Relaxed surfaces of CdSiN2 (Pna21)

Miller indices refer to the conventional cell with roughly a = 5.4 Å, b = 6.7 Å, c = 5.2 Å. A slab's termination, or an adsorbate's site, needn't be the most stable one. Unless it was free, the lattice is the bulk crystal's, which may come from another functional.

A (110) slab (24 Cd, 48 N and 24 Si atoms), relaxed in r2SCAN+rVV10:
96
Lattice="5.2388 0 0 0 17.1689 0 0 0 27.3574" pbc="T T F"
N 2.209 0.262 7.179
Cd 0.123 16.873 7.191
N 4.804 14.796 7.577
Cd 2.702 15.325 7.571
Cd 0.083 2.761 8.314
Cd 0.019 11.656 8.264
Si 2.586 1.092 8.621
N 2.223 2.813 8.589
N 2.179 11.491 8.632
N 4.309 0.955 8.977
N 4.357 9.679 8.998
Si 2.733 9.994 9.074
Si 5.21 14.485 9.197
N 1.716 5.546 9.297
N 1.69 14.164 9.343
N 4.325 4.45 9.536
Si 2.597 4.092 9.635
Si 0.115 5.757 9.576
Si 2.606 12.792 9.744
N 4.325 13.042 9.713
N 1.691 0.44 10.014
N 1.734 8.985 9.959
Si 0.017 8.895 10.24
Si 5.224 0.252 10.272
N 4.845 7.186 10.324
N 4.821 15.728 10.409
Cd 2.634 7.05 10.629
Cd 2.582 15.693 10.73
N 2.252 3.73 11.341
Cd 0.013 3.234 11.388
Cd 5.233 11.948 11.414
N 2.232 12.279 11.418
N 4.812 1.097 11.772
Cd 2.591 1.486 11.753
N 4.878 9.68 11.768
Cd 2.637 10.129 11.884
Cd 5.221 14.904 12.438
Cd 0.023 6.306 12.469
Si 2.636 4.527 12.84
N 2.253 6.253 12.777
N 2.22 14.799 12.833
Si 2.633 13.118 12.917
N 4.355 4.394 13.142
N 4.341 12.948 13.235
Si 5.226 0.655 13.418
Si 0.029 9.25 13.426
N 1.696 0.335 13.491
N 1.74 8.92 13.508
N 4.359 7.837 13.85
Si 2.649 7.507 13.931
Si 2.606 16.102 13.94
N 4.316 16.422 13.866
N 1.722 3.809 14.123
N 1.735 12.364 14.215
Si 0.013 3.639 14.44
N 4.839 1.958 14.525
Si 0.017 12.23 14.517
N 4.872 10.505 14.581
Cd 2.602 1.853 14.92
Cd 2.642 10.451 14.888
Cd 0.017 6.628 15.474
N 2.259 7.077 15.59
Cd 5.21 15.271 15.605
N 2.192 15.66 15.585
N 4.851 4.478 15.94
Cd 2.614 4.81 15.944
N 4.871 13.028 16.016
Cd 2.633 13.523 15.969
Cd 5.202 1.065 16.628
Cd 0.014 9.708 16.728
N 2.202 1.03 16.948
N 2.225 9.572 17.034
Si 2.637 7.863 17.117
Si 2.604 16.505 17.085
N 4.31 16.317 17.343
N 4.354 7.772 17.399
N 1.706 3.715 17.644
Si 5.225 3.965 17.614
Si 5.216 12.666 17.722
Si 2.734 11 17.782
N 1.706 12.307 17.821
N 4.31 2.593 18.015
N 4.336 11.212 18.061
Si 2.591 2.272 18.16
Si 0.114 6.763 18.284
N 1.738 7.078 18.36
N 1.689 15.802 18.381
N 4.799 5.266 18.726
Si 5.206 15.665 18.736
N 4.843 13.944 18.769
Cd 2.702 13.996 19.043
Cd 2.638 5.102 19.093
Cd 0.083 1.433 19.786
N 2.184 1.962 19.78
N 4.828 16.495 20.178
Cd 2.742 17.053 20.166

A (210) slab (40 Cd, 80 N and 40 Si atoms), relaxed in r2SCAN+rVV10:
160
Lattice="5.2388 0 0 0 28.8762 0 0 0 26.854" pbc="T T F"
N 4.362 23.11 7.134
N 1.741 24.269 7.1
Si 2.738 23.005 7.476
Si 0.131 24.38 7.476
Cd 0.049 1.562 7.966
Cd 5.236 15.516 8.003
N 4.373 28.355 8.005
N 4.281 13.572 8.102
N 4.843 19.142 8.095
N 2.157 15.442 8.247
Cd 2.694 19.311 8.219
Si 2.756 28.65 8.21
N 2.207 1.336 8.258
N 4.826 4.967 8.33
Si 2.658 13.836 8.267
Cd 0.011 21.221 8.274
Cd 2.713 5.448 8.445
N 2.23 21.779 8.484
N 4.871 25.57 8.537
Cd 0.12 7.074 8.635
N 1.748 27.415 8.713
N 2.236 7.616 8.761
Cd 2.587 10.419 8.824
N 4.736 10.803 8.754
N 1.655 12.624 8.816
Cd 2.659 25.442 8.983
Si 0.033 27.236 8.961
Si 5.153 12.399 9.082
Si 5.208 18.279 9.545
Si 2.595 16.431 9.622
N 4.311 16.774 9.606
N 1.69 17.915 9.579
Si 2.633 2.276 9.689
N 4.357 2.525 9.71
N 1.721 3.711 9.721
Si 5.236 4.072 9.708
Si 2.651 22.113 10.192
Si 2.6 7.785 10.434
Cd 5.214 9.581 10.446
N 4.364 21.903 10.355
Cd 0.041 23.902 10.415
N 2.277 23.825 10.541
N 4.879 27.533 10.639
N 4.308 7.529 10.727
N 4.845 12.964 10.788
N 2.183 9.399 10.921
Cd 0.009 0.929 11.013
Cd 2.587 13.238 10.956
Cd 5.204 15.166 11.015
N 4.84 19.17 11.036
Cd 2.65 27.956 10.995
N 2.256 1.286 11.138
N 2.222 15.547 11.101
N 1.722 21.073 11.173
N 4.846 4.806 11.291
Cd 2.597 18.974 11.408
Si 0.006 20.82 11.417
N 1.7 6.687 11.491
Cd 2.611 4.673 11.557
Si 5.229 6.47 11.705
Si 2.65 24.731 12.036
N 4.355 25.089 12.028
N 1.743 26.219 11.996
Si 0.031 26.559 12.063
Si 2.608 10.305 12.312
N 1.69 11.774 12.321
Si 5.218 12.099 12.272
N 4.311 10.636 12.363
Si 2.652 1.571 12.837
Si 2.611 15.935 12.771
Cd 5.217 17.771 12.77
Cd 0.014 3.414 12.918
N 4.322 15.725 13.031
N 4.368 1.323 13.072
N 2.201 17.59 13.142
N 4.834 21.218 13.062
N 2.252 3.194 13.332
Cd 2.608 21.574 13.269
N 4.845 6.796 13.408
Cd 2.613 7.221 13.437
Cd 5.233 23.403 13.417
N 2.226 23.828 13.446
N 4.871 27.43 13.522
Cd 5.228 9.051 13.585
N 4.82 13.034 13.712
N 1.748 0.425 13.782
N 2.215 9.406 13.792
N 1.702 14.899 13.823
Cd 2.633 27.21 13.936
Si 0.033 0.177 14.017
Cd 2.598 12.853 14.084
Si 5.23 14.689 14.083
N 4.31 18.85 14.533
N 1.692 19.989 14.491
Si 5.227 20.319 14.542
Si 2.599 18.525 14.582
Si 2.65 4.065 14.791
N 1.736 5.535 14.826
Si 0.03 5.893 14.818
N 4.362 4.406 14.858
Si 2.61 24.154 15.149
Cd 5.23 25.951 15.297
Si 2.626 9.804 15.437
Cd 5.216 11.65 15.446
N 4.32 23.938 15.363
N 2.226 25.818 15.563
N 4.875 0.462 15.716
N 4.342 9.552 15.681
Cd 2.628 0.819 15.841
N 2.22 11.454 15.818
N 4.841 15.077 15.753
Cd 2.585 15.458 15.839
Cd 0.03 2.669 15.859
Cd 5.207 17.386 15.898
N 4.802 21.225 15.933
N 2.226 17.66 16.066
N 1.688 23.095 16.127
N 2.26 3.091 16.215
N 4.896 6.799 16.313
Cd 2.661 6.723 16.439
Cd 2.594 21.043 16.408
Si 5.22 22.839 16.42
N 1.744 8.721 16.499
Si 0.031 8.511 16.662
Si 2.617 26.552 17.146
N 4.34 26.913 17.133
N 1.737 28.099 17.144
N 1.691 13.85 17.248
Si 5.215 14.194 17.232
Si 0.013 28.348 17.165
Si 2.589 12.345 17.309
N 4.309 12.709 17.275
Si 2.534 18.225 17.772
Si 2.652 3.388 17.893
Cd 0.04 5.182 17.871
N 4.275 18 18.038
Cd 5.207 20.206 18.03
N 4.368 3.209 18.141
N 2.117 19.821 18.1
N 4.855 23.009 18.093
Cd 2.739 23.55 18.219
N 2.252 5.054 18.317
N 4.85 8.845 18.37
Cd 0.093 25.176 18.409
N 2.206 25.658 18.524
N 4.827 0.412 18.596
Si 0.137 1.975 18.644
Cd 2.63 9.403 18.58
Cd 0.075 11.313 18.635
N 4.776 15.182 18.607
Si 0.038 16.788 18.587
N 1.753 2.269 18.849
N 2.224 11.482 18.759
N 1.662 17.052 18.752
Cd 2.669 0.186 18.888
Cd 2.617 15.108 18.851
Si 2.75 6.244 19.378
Si 0.119 7.62 19.378
N 1.742 7.514 19.72
N 4.361 6.355 19.754
